Relaxed crystal structures

In5Ge (Cmmm), relaxed in r2SCAN:
{"group": "Cmmm", "cell": {"a": 4.587, "b": 16.835, "c": 3.958}, "sites": [["In", "2a", 0, 0, 0], ["In", "4i", 0, 0.3622, 0], ["In", "4j", 0, 0.1846, 0.5], ["Ge", "2c", 0.5, 0, 0.5]]}

In5Pb (Cmmm), relaxed in r2SCAN:
{"group": "Cmmm", "cell": {"a": 4.654, "b": 15.162, "c": 4.623}, "sites": [["In", "2a", 0, 0, 0], ["In", "4i", 0, 0.3299, 0], ["In", "4j", 0, 0.1681, 0.5], ["Pb", "2c", 0.5, 0, 0.5]]}

In5Sn (Cmmm), relaxed in r2SCAN:
{"group": "Cmmm", "cell": {"a": 4.443, "b": 16.022, "c": 4.483}, "sites": [["In", "2a", 0, 0, 0], ["In", "4i", 0, 0.3327, 0], ["In", "4j", 0, 0.1664, 0.5], ["Sn", "2c", 0.5, 0, 0.5]]}

Ga5Pb (Cmmm), relaxed in r2SCAN:
{"group": "Cmmm", "cell": {"a": 4.236, "b": 14.236, "c": 4.111}, "sites": [["Ga", "2a", 0, 0, 0], ["Ga", "4i", 0, 0.3196, 0], ["Ga", "4j", 0, 0.176, 0.5], ["Pb", "2c", 0.5, 0, 0.5]]}

In5Si (Cmmm), relaxed in r2SCAN:
{"group": "Cmmm", "cell": {"a": 4.624, "b": 16.883, "c": 3.848}, "sites": [["In", "2a", 0, 0, 0], ["In", "4i", 0, 0.3682, 0], ["In", "4j", 0, 0.1876, 0.5], ["Si", "2c", 0.5, 0, 0.5]]}

Tl5Pb (Cmmm), relaxed in r2SCAN:
{"group": "Cmmm", "cell": {"a": 5.132, "b": 13.872, "c": 5.085}, "sites": [["Tl", "2a", 0, 0, 0], ["Tl", "4i", 0, 0.3345, 0], ["Tl", "4j", 0, 0.1634, 0.5], ["Pb", "2c", 0.5, 0, 0.5]]}
